Relaxed structures from a DFT study of the gas-phase silylation Ru(acac)2(CO)2 + Si2H6 → Ru(SiH3)(acac)(CO)2 + SiH3OC(CH3)(CHC(CH3)(O)); acac: acetylacetonate

They can include metastable forms and fragments. Learned potentials proposed many of the starting structures.

A free molecule (7 C, 10 H, 4 O, 1 Ru and 1 Si atoms, singlet), relaxed in ωB97X-D3(BJ):
23
pbc="F F F"
Ru -0.712 1.386 0.749
C -0.771 -0.894 -2.949
H -1.719 -1.409 -2.729
H -1 -0.069 -3.64
H -0.076 -1.594 -3.43
C -0.221 -0.322 -1.666
O -0.986 0.516 -1.085
C 1.048 -0.719 -1.213
H 1.589 -1.454 -1.809
C 1.698 -0.191 -0.086
C 3.103 -0.63 0.242
H 3.501 -1.35 -0.485
H 3.108 -1.081 1.247
H 3.756 0.255 0.278
O 1.206 0.666 0.719
C -0.389 2.226 2.382
O -0.184 2.722 3.393
C -2.439 2.087 0.697
O -3.507 2.496 0.663
Si -1.609 -0.339 1.981
H -0.501 -1.124 2.597
H -2.532 0.07 3.076
H -2.364 -1.246 1.07

The products' complex (12 C, 20 H, 6 O, 1 Ru and 2 Si atoms, singlet), relaxed in ωB97X-D3(BJ):
41
pbc="F F F"
Ru 1.8 -0.524 -1.196
C 1.935 1.477 1.682
H 1.844 1.922 2.681
H 2.619 2.088 1.073
H 2.363 0.466 1.757
C 0.611 1.388 0.976
O 0.543 0.935 -0.185
C -0.579 1.795 1.685
H -0.46 2.107 2.722
C -1.858 1.664 1.215
C -3.053 1.833 2.103
H -3.708 2.62 1.698
H -2.77 2.079 3.135
H -3.629 0.894 2.097
O -2.183 1.357 -0.033
C 0.698 -2.533 2.643
H -0.243 -2.947 3.029
H 1.478 -3.309 2.68
H 1.03 -1.708 3.292
C 0.578 -2.028 1.22
O 1.628 -1.503 0.747
C -0.653 -2.175 0.55
H -1.47 -2.637 1.105
C -0.894 -1.864 -0.8
C -2.256 -2.161 -1.387
H -2.722 -1.21 -1.691
H -2.132 -2.769 -2.295
H -2.919 -2.678 -0.681
O -0.074 -1.348 -1.62
C 3.418 0.332 -0.937
O 4.422 0.874 -0.803
C 2.652 -1.836 -2.165
O 3.168 -2.654 -2.779
Si 1.723 0.665 -3.23
H 3.002 0.706 -4.004
H 1.359 2.101 -3.007
H 0.696 0.111 -4.161
Si -1.55 1.968 -1.482
H -0.617 3.074 -1.184
H -2.762 2.543 -2.125
H -1.035 0.883 -2.323
